Relaxed structures from a DFT study of an adlayer of atomic O on Si-terminated IrSi(011) (axes b < a < c)

They can include metastable forms and reference structures, such as a clean host or a free molecule. Learned potentials proposed many of the starting structures, and made any amorphous part.

A slab (Ir48O21Si48), relaxed in rev-vdW-DF2 with the first 48 atoms held:
117
Lattice="13.176 0 0 -5.5698 11.9409 0 0 0 22.5" pbc="T T F"
Si 6.923 2.416 6
Si -0.296 2.818 6
Si 2.237 5.401 6
Si 8.194 5.803 6
Si -2.449 8.386 6
Si 3.507 8.788 6
Si 6.04 11.371 6
Si -1.179 11.774 6
Ir 0.398 0.6 6.788
Ir 4.62 2.107 6.788
Ir 8.888 3.585 6.788
Ir -0.066 5.092 6.788
Ir 4.201 6.571 6.788
Ir 8.423 8.078 6.788
Ir -0.485 9.556 6.788
Ir 3.737 11.063 6.788
Ir 6.696 0.194 7.05
Ir 10.963 1.672 7.05
Ir 2.009 3.179 7.05
Ir 6.277 4.657 7.05
Ir -2.677 6.164 7.05
Ir 1.59 7.643 7.05
Ir 5.812 9.15 7.05
Ir -3.096 10.628 7.05
Si 2.703 0.961 7.837
Si 8.66 1.364 7.837
Si 11.193 3.947 7.837
Si 3.973 4.349 7.837
Si 6.506 6.932 7.837
Si -0.713 7.334 7.837
Si 1.82 9.917 7.837
Si 7.777 10.319 7.837
Si 12.434 0.724 8.916
Si 5.215 1.126 8.916
Si 7.747 3.709 8.916
Si 0.528 4.111 8.916
Si 3.061 6.694 8.916
Si 9.018 7.096 8.916
Si -1.625 9.68 8.916
Si 4.331 10.082 8.916
Ir 10.131 0.415 9.704
Ir 1.222 1.894 9.704
Ir 5.444 3.401 9.704
Ir 9.712 4.879 9.704
Ir 0.758 6.386 9.704
Ir 5.025 7.864 9.704
Ir -3.929 9.371 9.704
Ir 0.339 10.849 9.704
Ir 11.767 2.897 9.828
Ir -2.275 11.87 9.814
Ir 7.551 1.571 9.995
Ir 7.082 5.944 9.953
Ir -1.855 7.45 10.022
Ir 2.415 8.919 10.038
Ir 6.633 10.419 9.962
Ir 2.846 4.511 10.06
Si 3.515 2.229 10.586
Si -1.188 5.204 10.575
Si 0.138 8.584 10.707
Si 2.61 11.271 10.656
Si -4.61 11.705 10.653
Si 9.564 2.638 10.907
Si 4.948 5.563 10.916
Si 7.402 8.14 10.904
Si 5.115 11.247 11.722
Si 8.422 4.97 11.792
Si 1.249 5.16 11.83
Si 3.777 7.882 11.761
Si -0.751 10.628 11.83
Si 6.271 2.966 11.92
Si -3.336 8.257 11.854
Ir -3.195 10.589 12.166
Ir 1.992 2.881 12.272
Ir -2.697 5.843 12.309
Ir 4.005 0.771 12.399
Ir -0.655 3.803 12.406
Ir 1.375 7.436 12.412
Ir 1.083 11.934 12.398
Ir 5.777 8.933 12.456
Ir 3.276 10.172 12.537
Ir 7.318 11.3 12.571
Ir 3.533 5.772 12.695
Ir -1.106 8.555 12.705
Ir 10.812 1.465 12.755
Ir 8.421 2.907 12.905
Si 0.141 1.575 13.003
Ir 6.417 5.102 13.016
O 5.149 2.33 13.062
Ir 8.099 7.349 13.128
O 3.122 3.891 13.713
O -1.611 6.725 13.828
O 1.94 8.958 13.805
O 3.859 11.703 13.889
O 9.749 4.346 13.969
Si -0.427 5.585 14.145
O 1.344 1.618 14.229
O 0.978 6.376 14.217
Si 0.895 10.192 14.186
Si -3.999 10.206 14.348
Si 7.938 0.362 14.399
Si 4.439 3.143 14.37
Si 11.185 3.645 14.435
Si 5.294 7.465 14.431
O -0.56 9.496 14.43
Si 2.83 0.809 14.477
O 3.946 6.611 14.531
O 5.38 9.068 14.504
O 7.714 10.974 14.472
O 6.706 6.671 14.586
O 8.962 8.587 14.566
O 11.066 2.058 14.73
O 5.604 4.194 14.705
O 7.98 1.908 14.781
O -3.003 11.3 15.221
O 3.807 1.911 15.286
O -1.08 4.66 15.384
O 1.611 11.143 15.354

A slab (Ir48O21Si48), relaxed in rev-vdW-DF2 with the first 48 atoms held:
117
Lattice="13.176 0 0 -5.5698 11.9409 0 0 0 22.5" pbc="T T F"
Si 6.923 2.416 6
Si -0.296 2.818 6
Si 2.237 5.401 6
Si 8.194 5.803 6
Si -2.449 8.386 6
Si 3.507 8.788 6
Si 6.04 11.371 6
Si -1.179 11.774 6
Ir 0.398 0.6 6.788
Ir 4.62 2.107 6.788
Ir 8.888 3.585 6.788
Ir -0.066 5.092 6.788
Ir 4.201 6.571 6.788
Ir 8.423 8.078 6.788
Ir -0.485 9.556 6.788
Ir 3.737 11.063 6.788
Ir 6.696 0.194 7.05
Ir 10.963 1.672 7.05
Ir 2.009 3.179 7.05
Ir 6.277 4.657 7.05
Ir -2.677 6.164 7.05
Ir 1.59 7.643 7.05
Ir 5.812 9.15 7.05
Ir -3.096 10.628 7.05
Si 2.703 0.961 7.837
Si 8.66 1.364 7.837
Si 11.193 3.947 7.837
Si 3.973 4.349 7.837
Si 6.506 6.932 7.837
Si -0.713 7.334 7.837
Si 1.82 9.917 7.837
Si 7.777 10.319 7.837
Si 12.434 0.724 8.916
Si 5.215 1.126 8.916
Si 7.747 3.709 8.916
Si 0.528 4.111 8.916
Si 3.061 6.694 8.916
Si 9.018 7.096 8.916
Si -1.625 9.68 8.916
Si 4.331 10.082 8.916
Ir 10.131 0.415 9.704
Ir 1.222 1.894 9.704
Ir 5.444 3.401 9.704
Ir 9.712 4.879 9.704
Ir 0.758 6.386 9.704
Ir 5.025 7.864 9.704
Ir -3.929 9.371 9.704
Ir 0.339 10.849 9.704
Ir -2.298 11.834 9.812
Ir 7.511 1.496 9.944
Ir 11.735 2.881 9.927
Ir -1.859 7.469 9.851
Ir 2.375 8.846 9.923
Ir 2.828 4.502 9.981
Ir 6.616 10.438 10.05
Ir 7.131 5.93 10.125
Si 3.493 2.239 10.561
Si -1.162 5.234 10.588
Si 2.647 11.182 10.637
Si -4.567 11.625 10.681
Si 9.445 2.679 10.773
Si 4.869 5.576 10.751
Si 7.323 8.239 10.782
Si 0.091 8.584 10.787
Si -0.058 1.892 11.76
Si 5.913 2.173 11.808
Si 1.199 5.211 11.809
Si 3.789 7.747 11.795
Si -3.404 8.437 11.798
Si -0.852 10.71 11.849
Si 5.046 11.129 11.825
Si 8.425 4.76 11.973
Ir -2.544 6.264 12.235
Ir 1.96 2.941 12.275
Ir 3.993 1.002 12.383
Ir 10.713 1.444 12.395
Ir -3.214 10.688 12.419
Ir 1.099 11.815 12.354
Ir -0.664 4.124 12.517
Ir 6.005 4.362 12.54
Ir 1.375 7.432 12.477
Ir 5.801 8.937 12.548
Ir 3.173 10.004 12.54
Ir 3.49 5.561 12.62
Ir 7.405 11.731 12.647
Ir 8.175 2.523 12.734
Ir 8.024 7.133 12.711
Ir -1.139 8.62 12.809
O 9.588 4.968 13.319
O 11.346 2.827 13.799
O 7.166 10.019 13.839
O 7.55 0.891 13.898
O 6.552 5.977 13.935
O -1.832 7.002 14.006
O 2.082 8.69 13.961
O 2.616 3.47 14.081
O 0.737 0.796 14.182
Si 3.913 2.425 14.207
O 10.179 0.465 14.288
O 5.279 3.329 14.306
Si -0.773 5.715 14.302
Si 5.189 6.778 14.301
Si -4.44 9.593 14.256
Si 1.162 10.039 14.275
Si 3.164 11.681 14.265
O 0.69 6.423 14.362
O 8.68 7.982 14.45
Si 2.16 0.026 14.521
Si 10.255 3.865 14.476
O 5.288 8.354 14.48
O -0.392 9.625 14.466
O 3.855 5.967 14.613
O 8.849 3.102 14.695
O 3.305 1.088 15.142
O -1.86 4.844 15.319
O -3.811 10.603 15.435
O 2.175 10.84 15.353

A slab (Ir48O22Si48), relaxed in rev-vdW-DF2 with the first 48 atoms held:
118
Lattice="13.176 0 0 -5.5698 11.9409 0 0 0 22.5" pbc="T T F"
Si 6.923 2.416 6
Si -0.296 2.818 6
Si 2.237 5.401 6
Si 8.194 5.803 6
Si -2.449 8.386 6
Si 3.507 8.788 6
Si 6.04 11.371 6
Si -1.179 11.774 6
Ir 0.398 0.6 6.788
Ir 4.62 2.107 6.788
Ir 8.888 3.585 6.788
Ir -0.066 5.092 6.788
Ir 4.201 6.571 6.788
Ir 8.423 8.078 6.788
Ir -0.485 9.556 6.788
Ir 3.737 11.063 6.788
Ir 6.696 0.194 7.05
Ir 10.963 1.672 7.05
Ir 2.009 3.179 7.05
Ir 6.277 4.657 7.05
Ir -2.677 6.164 7.05
Ir 1.59 7.643 7.05
Ir 5.812 9.15 7.05
Ir -3.096 10.628 7.05
Si 2.703 0.961 7.837
Si 8.66 1.364 7.837
Si 11.193 3.947 7.837
Si 3.973 4.349 7.837
Si 6.506 6.932 7.837
Si -0.713 7.334 7.837
Si 1.82 9.917 7.837
Si 7.777 10.319 7.837
Si 12.434 0.724 8.916
Si 5.215 1.126 8.916
Si 7.747 3.709 8.916
Si 0.528 4.111 8.916
Si 3.061 6.694 8.916
Si 9.018 7.096 8.916
Si -1.625 9.68 8.916
Si 4.331 10.082 8.916
Ir 10.131 0.415 9.704
Ir 1.222 1.894 9.704
Ir 5.444 3.401 9.704
Ir 9.712 4.879 9.704
Ir 0.758 6.386 9.704
Ir 5.025 7.864 9.704
Ir -3.929 9.371 9.704
Ir 0.339 10.849 9.704
Ir 11.764 2.858 9.755
Ir 7.505 1.506 9.899
Ir 7.113 5.954 9.893
Ir -2.271 11.898 9.851
Ir 2.404 8.939 9.989
Ir 6.634 10.415 9.99
Ir -1.831 7.48 10.078
Ir 2.843 4.565 10.156
Si 3.508 2.26 10.596
Si -1.192 5.19 10.562
Si 2.629 11.228 10.73
Si -4.628 11.716 10.665
Si 9.607 2.672 10.779
Si 4.982 5.651 10.9
Si 7.393 8.106 10.934
Si 0.305 8.437 10.993
Si -0.909 10.678 11.693
Si 5.081 11.239 11.744
Si 1.427 5.831 11.847
Si 3.853 7.991 11.773
Si -3.349 8.259 11.838
Si 6.111 3.326 11.955
Ir 1.994 2.873 12.249
Ir 10.415 5.84 12.247
Ir -3.264 10.619 12.213
Ir -0.845 3.513 12.286
Ir 0.986 11.935 12.343
Ir 8.098 2.267 12.448
Ir 3.981 0.831 12.455
Ir 5.796 9.015 12.512
Ir 7.309 11.314 12.609
Ir 3.588 5.894 12.737
Ir -1.172 8.702 12.739
Ir 10.725 1.443 12.781
Ir 3.204 10.23 12.769
Si 8.544 4.542 12.871
Si 0.173 1.55 13.018
O 5.046 2.508 13.042
O 0.394 5.084 12.975
Ir 1.725 7.905 12.981
Ir 6.372 5.351 13.092
Ir 8.096 7.518 13.181
O 3.001 3.993 13.693
O -1.576 6.794 13.702
O 3.7 11.832 14.001
O 9.748 4.661 14.108
O 1.843 9.51 14.239
O 1.334 1.712 14.253
Si 11.188 3.766 14.32
Si -0.282 5.965 14.286
Si 0.578 10.592 14.332
Si 7.764 0.581 14.387
Si 4.344 3.298 14.371
Si -3.984 10.321 14.449
Si 2.821 0.924 14.542
O 7.899 2.175 14.543
Si 5.349 7.573 14.539
O -0.774 9.714 14.502
O 7.712 11.066 14.526
O 3.967 6.759 14.579
O 5.392 9.181 14.56
O 10.844 2.229 14.701
O 5.494 4.349 14.741
O 0.926 6.95 14.655
O 9.034 8.709 14.677
O 6.755 6.796 14.762
O -0.957 4.75 15.19
O 3.77 2.061 15.319
O -3.018 11.44 15.318
O 1.223 11.673 15.447

A slab (Ir48O22Si48), relaxed in rev-vdW-DF2 with the first 48 atoms held:
118
Lattice="13.176 0 0 -5.5698 11.9409 0 0 0 22.5" pbc="T T F"
Si 6.923 2.416 6
Si -0.296 2.818 6
Si 2.237 5.401 6
Si 8.194 5.803 6
Si -2.449 8.386 6
Si 3.507 8.788 6
Si 6.04 11.371 6
Si -1.179 11.774 6
Ir 0.398 0.6 6.788
Ir 4.62 2.107 6.788
Ir 8.888 3.585 6.788
Ir -0.066 5.092 6.788
Ir 4.201 6.571 6.788
Ir 8.423 8.078 6.788
Ir -0.485 9.556 6.788
Ir 3.737 11.063 6.788
Ir 6.696 0.194 7.05
Ir 10.963 1.672 7.05
Ir 2.009 3.179 7.05
Ir 6.277 4.657 7.05
Ir -2.677 6.164 7.05
Ir 1.59 7.643 7.05
Ir 5.812 9.15 7.05
Ir -3.096 10.628 7.05
Si 2.703 0.961 7.837
Si 8.66 1.364 7.837
Si 11.193 3.947 7.837
Si 3.973 4.349 7.837
Si 6.506 6.932 7.837
Si -0.713 7.334 7.837
Si 1.82 9.917 7.837
Si 7.777 10.319 7.837
Si 12.434 0.724 8.916
Si 5.215 1.126 8.916
Si 7.747 3.709 8.916
Si 0.528 4.111 8.916
Si 3.061 6.694 8.916
Si 9.018 7.096 8.916
Si -1.625 9.68 8.916
Si 4.331 10.082 8.916
Ir 10.131 0.415 9.704
Ir 1.222 1.894 9.704
Ir 5.444 3.401 9.704
Ir 9.712 4.879 9.704
Ir 0.758 6.386 9.704
Ir 5.025 7.864 9.704
Ir -3.929 9.371 9.704
Ir 0.339 10.849 9.704
Ir 11.765 2.858 9.755
Ir 7.505 1.506 9.899
Ir 7.113 5.955 9.895
Ir -2.271 11.899 9.851
Ir 2.405 8.939 9.989
Ir 6.634 10.416 9.99
Ir -1.831 7.481 10.077
Ir 2.843 4.567 10.156
Si 3.508 2.261 10.596
Si -1.192 5.191 10.561
Si 2.629 11.228 10.731
Si -4.628 11.716 10.664
Si 9.608 2.672 10.778
Si 4.981 5.653 10.9
Si 7.394 8.107 10.935
Si 0.302 8.441 10.989
Si -0.908 10.681 11.694
Si 5.082 11.242 11.744
Si 1.429 5.834 11.847
Si 3.853 7.995 11.774
Si -3.348 8.262 11.838
Si 6.113 3.328 11.954
Ir 1.997 2.878 12.249
Ir 10.415 5.842 12.246
Ir -3.264 10.622 12.213
Ir -0.843 3.515 12.287
Ir 0.987 11.937 12.344
Ir 8.1 2.268 12.447
Ir 3.982 0.834 12.456
Ir 5.798 9.018 12.513
Ir 7.309 11.318 12.61
Ir 3.589 5.899 12.739
Ir -1.17 8.706 12.738
Ir 10.727 1.447 12.781
Ir 3.205 10.234 12.77
Si 8.544 4.543 12.872
Si 0.177 1.554 13.02
O 5.047 2.511 13.041
O 0.396 5.087 12.974
Ir 1.721 7.91 12.977
Ir 6.374 5.354 13.091
Ir 8.098 7.523 13.182
O 3.004 3.997 13.693
O -1.576 6.797 13.701
O 3.702 11.835 14.002
O 9.749 4.664 14.108
O 1.848 9.513 14.241
O 1.335 1.716 14.256
Si 11.19 3.769 14.32
Si -0.282 5.969 14.284
Si 0.582 10.593 14.333
Si 7.766 0.583 14.387
Si 4.347 3.301 14.371
Si -3.984 10.325 14.449
Si 2.822 0.928 14.544
O 7.9 2.178 14.543
Si 5.352 7.576 14.541
O -0.77 9.716 14.502
O 7.713 11.07 14.527
O 3.97 6.761 14.581
O 5.396 9.183 14.56
O 10.846 2.233 14.701
O 5.497 4.351 14.741
O 0.927 6.955 14.653
O 9.033 8.713 14.678
O 6.758 6.799 14.762
O -0.956 4.753 15.19
O 3.772 2.065 15.319
O -3.017 11.443 15.318
O 1.223 11.676 15.448

A slab (Ir48O23Si48), relaxed in rev-vdW-DF2 with the first 48 atoms held:
119
Lattice="13.176 0 0 -5.5698 11.9409 0 0 0 22.5" pbc="T T F"
Si 6.923 2.416 6
Si -0.296 2.818 6
Si 2.237 5.401 6
Si 8.194 5.803 6
Si -2.449 8.386 6
Si 3.507 8.788 6
Si 6.04 11.371 6
Si -1.179 11.774 6
Ir 0.398 0.6 6.788
Ir 4.62 2.107 6.788
Ir 8.888 3.585 6.788
Ir -0.066 5.092 6.788
Ir 4.201 6.571 6.788
Ir 8.423 8.078 6.788
Ir -0.485 9.556 6.788
Ir 3.737 11.063 6.788
Ir 6.696 0.194 7.05
Ir 10.963 1.672 7.05
Ir 2.009 3.179 7.05
Ir 6.277 4.657 7.05
Ir -2.677 6.164 7.05
Ir 1.59 7.643 7.05
Ir 5.812 9.15 7.05
Ir -3.096 10.628 7.05
Si 2.703 0.961 7.837
Si 8.66 1.364 7.837
Si 11.193 3.947 7.837
Si 3.973 4.349 7.837
Si 6.506 6.932 7.837
Si -0.713 7.334 7.837
Si 1.82 9.917 7.837
Si 7.777 10.319 7.837
Si 12.434 0.724 8.916
Si 5.215 1.126 8.916
Si 7.747 3.709 8.916
Si 0.528 4.111 8.916
Si 3.061 6.694 8.916
Si 9.018 7.096 8.916
Si -1.625 9.68 8.916
Si 4.331 10.082 8.916
Ir 10.131 0.415 9.704
Ir 1.222 1.894 9.704
Ir 5.444 3.401 9.704
Ir 9.712 4.879 9.704
Ir 0.758 6.386 9.704
Ir 5.025 7.864 9.704
Ir -3.929 9.371 9.704
Ir 0.339 10.849 9.704
Ir 2.826 4.489 9.811
Ir 7.058 5.865 9.837
Ir -1.884 7.466 9.86
Ir 2.357 8.847 9.9
Ir 7.54 1.507 10.018
Ir 11.803 2.931 9.976
Ir 6.611 10.473 10.039
Ir -2.261 11.926 10.04
Si 7.253 8.262 10.473
Si -1.094 5.255 10.637
Si 2.62 11.188 10.63
Si 3.473 2.321 10.658
Si 9.513 2.648 10.732
Si 4.735 5.577 10.817
Si -4.413 11.464 10.956
Si 0.601 8.249 11.44
Si -0.08 1.67 11.697
Si 6.013 2.296 11.795
Si 3.549 7.647 11.771
Si -3.125 8.55 11.792
Si -0.955 10.824 11.819
Si 8.623 4.742 12.033
Si 1.323 5.751 12.014
Si 4.987 11.089 11.951
Ir -2.654 6.147 12.141
Ir 7.86 6.933 12.188
Ir 5.649 8.694 12.241
Ir 2.179 3.524 12.321
Ir 1.053 11.877 12.315
Ir 10.807 1.529 12.429
Ir 6.192 4.568 12.424
Ir 2.91 9.738 12.46
Ir 4.065 1.277 12.623
Ir -0.408 4.264 12.605
Ir 8.234 2.595 12.721
Ir 7.232 11.527 12.668
Ir -1.134 8.813 12.859
Ir 3.697 5.69 12.957
O 0.838 2.201 13.068
O 8.91 8.394 13.085
Ir -3.108 11.103 13.085
O 11.113 3.341 13.377
O 9.327 5.3 13.646
Ir 1.547 7.527 13.564
O 4.279 10.793 13.556
O 7.962 0.808 13.667
O 6.761 9.752 13.777
O -1.777 6.999 13.863
O 5.07 7.394 13.887
O 0.455 10.986 14.091
Si 1.402 1.008 14.233
Si 6.579 6.795 14.23
O 4.614 2.208 14.301
O 6.534 5.184 14.378
Si 8.138 9.111 14.407
Si 9.206 0.092 14.498
O 10.489 1.05 14.494
Si 3.275 3.149 14.493
Si 10.097 4.062 14.49
Si -0.832 5.739 14.457
O -0.029 0.356 14.59
O 8.818 3.103 14.703
Si 1.729 10.13 14.658
O -3.844 10.115 14.818
O 3.528 4.689 14.853
O 0.583 6.271 14.978
O 2.155 2.111 15.212
O 7.531 7.767 15.199
O 1.366 8.689 15.257
O -1.941 4.857 15.394
O 2.798 11.071 15.545

A slab (Ir48O23Si48), relaxed in rev-vdW-DF2 with the first 48 atoms held:
119
Lattice="13.176 0 0 -5.5698 11.9409 0 0 0 22.5" pbc="T T F"
Si 6.923 2.416 6
Si -0.296 2.818 6
Si 2.237 5.401 6
Si 8.194 5.803 6
Si -2.449 8.386 6
Si 3.507 8.788 6
Si 6.04 11.371 6
Si -1.179 11.774 6
Ir 0.398 0.6 6.788
Ir 4.62 2.107 6.788
Ir 8.888 3.585 6.788
Ir -0.066 5.092 6.788
Ir 4.201 6.571 6.788
Ir 8.423 8.078 6.788
Ir -0.485 9.556 6.788
Ir 3.737 11.063 6.788
Ir 6.696 0.194 7.05
Ir 10.963 1.672 7.05
Ir 2.009 3.179 7.05
Ir 6.277 4.657 7.05
Ir -2.677 6.164 7.05
Ir 1.59 7.643 7.05
Ir 5.812 9.15 7.05
Ir -3.096 10.628 7.05
Si 2.703 0.961 7.837
Si 8.66 1.364 7.837
Si 11.193 3.947 7.837
Si 3.973 4.349 7.837
Si 6.506 6.932 7.837
Si -0.713 7.334 7.837
Si 1.82 9.917 7.837
Si 7.777 10.319 7.837
Si 12.434 0.724 8.916
Si 5.215 1.126 8.916
Si 7.747 3.709 8.916
Si 0.528 4.111 8.916
Si 3.061 6.694 8.916
Si 9.018 7.096 8.916
Si -1.625 9.68 8.916
Si 4.331 10.082 8.916
Ir 10.131 0.415 9.704
Ir 1.222 1.894 9.704
Ir 5.444 3.401 9.704
Ir 9.712 4.879 9.704
Ir 0.758 6.386 9.704
Ir 5.025 7.864 9.704
Ir -3.929 9.371 9.704
Ir 0.339 10.849 9.704
Ir 7.085 5.871 9.814
Ir 7.546 1.501 9.947
Ir 2.818 4.509 9.902
Ir 2.381 8.849 9.932
Ir 11.765 2.925 10.027
Ir -1.828 7.533 10.002
Ir -2.261 11.894 10.048
Ir 6.621 10.457 10.071
Si 3.527 2.272 10.581
Si 7.27 8.228 10.577
Si 2.643 11.183 10.634
Si -1.164 5.25 10.655
Si 4.881 5.585 10.743
Si 9.488 2.623 10.776
Si 0.135 8.674 10.801
Si -4.476 11.567 10.805
Si -0.043 1.788 11.732
Si 6.064 2.414 11.754
Si 1.179 5.205 11.79
Si 3.672 7.697 11.797
Si 5.007 11.06 11.845
Si -3.239 9.056 11.9
Si 8.526 4.636 12.031
Si -0.959 10.888 12.041
Ir -2.759 6.052 12.142
Ir 6.632 0.066 12.226
Ir 2.027 3.008 12.269
Ir 7.742 6.811 12.318
Ir 10.688 1.345 12.448
Ir 5.667 8.802 12.37
Ir 3.411 5.506 12.52
Ir 1.324 7.387 12.534
Ir 3.036 9.98 12.562
Ir 4.086 1.379 12.656
Ir -0.596 3.966 12.653
Ir 6.07 4.611 12.671
Ir 7.396 11.672 12.658
Ir 8.216 2.506 12.8
Ir -1.08 8.734 12.767
O 8.826 8.36 13.009
Ir -3.154 11.055 13.142
O 10.883 3.167 13.465
O -0.537 11.726 13.581
O 9.191 5.277 13.654
O -1.947 7.018 13.774
O 6.849 9.914 13.836
O 7.55 0.838 13.893
O 4.859 2.908 13.928
O 5.137 7.821 14.116
O 2.335 8.421 14.113
O 0.941 0.536 14.233
O 10.165 0.455 14.327
Si 3.353 3.526 14.309
Si -0.964 5.771 14.29
Si 3.16 11.638 14.258
Si 1.239 2.177 14.353
O 0.531 6.385 14.35
Si 6.477 6.95 14.382
Si 8.168 9.122 14.411
Si 9.989 4.058 14.527
O 3.387 5.138 14.531
O -0.148 9.394 14.534
O -0.022 3.159 14.572
O 6.33 5.349 14.572
Si 1.42 9.693 14.551
O 8.733 3.072 14.792
O -3.772 10.055 14.832
O -2.023 4.944 15.329
O 7.61 7.817 15.26
O 2.517 2.557 15.371
O 2.284 10.772 15.453

A slab (Ir48O24Si48), relaxed in rev-vdW-DF2 with the first 48 atoms held:
120
Lattice="13.176 0 0 -5.5698 11.9409 0 0 0 22.5" pbc="T T F"
Si 6.923 2.416 6
Si -0.296 2.818 6
Si 2.237 5.401 6
Si 8.194 5.803 6
Si -2.449 8.386 6
Si 3.507 8.788 6
Si 6.04 11.371 6
Si -1.179 11.774 6
Ir 0.398 0.6 6.788
Ir 4.62 2.107 6.788
Ir 8.888 3.585 6.788
Ir -0.066 5.092 6.788
Ir 4.201 6.571 6.788
Ir 8.423 8.078 6.788
Ir -0.485 9.556 6.788
Ir 3.737 11.063 6.788
Ir 6.696 0.194 7.05
Ir 10.963 1.672 7.05
Ir 2.009 3.179 7.05
Ir 6.277 4.657 7.05
Ir -2.677 6.164 7.05
Ir 1.59 7.643 7.05
Ir 5.812 9.15 7.05
Ir -3.096 10.628 7.05
Si 2.703 0.961 7.837
Si 8.66 1.364 7.837
Si 11.193 3.947 7.837
Si 3.973 4.349 7.837
Si 6.506 6.932 7.837
Si -0.713 7.334 7.837
Si 1.82 9.917 7.837
Si 7.777 10.319 7.837
Si 12.434 0.724 8.916
Si 5.215 1.126 8.916
Si 7.747 3.709 8.916
Si 0.528 4.111 8.916
Si 3.061 6.694 8.916
Si 9.018 7.096 8.916
Si -1.625 9.68 8.916
Si 4.331 10.082 8.916
Ir 10.131 0.415 9.704
Ir 1.222 1.894 9.704
Ir 5.444 3.401 9.704
Ir 9.712 4.879 9.704
Ir 0.758 6.386 9.704
Ir 5.025 7.864 9.704
Ir -3.929 9.371 9.704
Ir 0.339 10.849 9.704
Ir 6.63 10.474 9.941
Ir -2.245 11.911 9.884
Ir 2.849 4.516 10.009
Ir 7.113 5.952 9.983
Ir 7.577 1.534 10.096
Ir 2.449 9.001 10.114
Ir -1.351 2.973 10.27
Ir -1.843 7.526 10.259
Si 3.492 2.292 10.589
Si 7.273 8.271 10.633
Si 4.848 5.647 10.668
Si -4.536 11.601 10.656
Si 9.526 2.651 10.927
Si -1.186 5.307 10.872
Si 0.297 8.517 10.97
Si 2.535 11.305 11.007
Si 5.979 2.375 11.718
Si 8.377 4.825 11.703
Si 1.322 5.224 11.746
Si 3.775 7.811 11.747
Si -0.855 10.77 11.684
Si 5.023 11.205 11.703
Si -3.594 8.322 11.934
Si 0.042 1.655 11.959
Ir 2.029 2.916 12.329
Ir 6.085 4.607 12.432
Ir 5.704 8.972 12.424
Ir -3.238 10.64 12.373
Ir 4.138 1.133 12.474
Ir 7.638 7.171 12.595
Ir 7.401 11.312 12.625
Ir 3.72 5.674 12.674
Ir -0.438 4.052 12.784
Ir -1.186 8.76 12.79
O 10.792 0.407 12.921
O 9.278 5.583 12.902
Ir 8.032 2.792 12.996
Ir -1.778 6.306 13.019
Ir 3.285 10.081 12.967
O -0.012 11.491 13
Ir 10.665 2.575 13.067
O 1.573 6.279 13.064
Ir 1.383 8.463 13.304
Ir 7.55 0.368 13.399
O -0.573 2.14 13.513
O -2.92 7.997 13.491
O 5.008 3.949 14.077
Si 9.828 4.488 14.18
Si 0.221 6.181 14.232
O -3.101 11.663 14.213
Si 9.687 0.425 14.295
Si 5.072 2.349 14.348
O 1.892 2.502 14.316
Si 0.373 10.304 14.31
O 6.66 1.924 14.44
O 4.54 6.354 14.385
O 7.851 7.847 14.438
O 3.125 8.552 14.449
Si 2.864 1.245 14.528
Si 4.656 7.958 14.469
Si 6.824 9.121 14.579
O -1.079 9.704 14.649
O 7.394 10.633 14.569
O 8.393 3.904 14.667
O 0.258 4.628 14.655
O 4.212 10.81 14.699
O -2.365 5.554 14.886
O 10.288 1.765 14.971
O 0.658 7.53 15.012
O 1.354 11.301 15.111
O 4.115 1.676 15.537
O 5.638 8.594 15.63
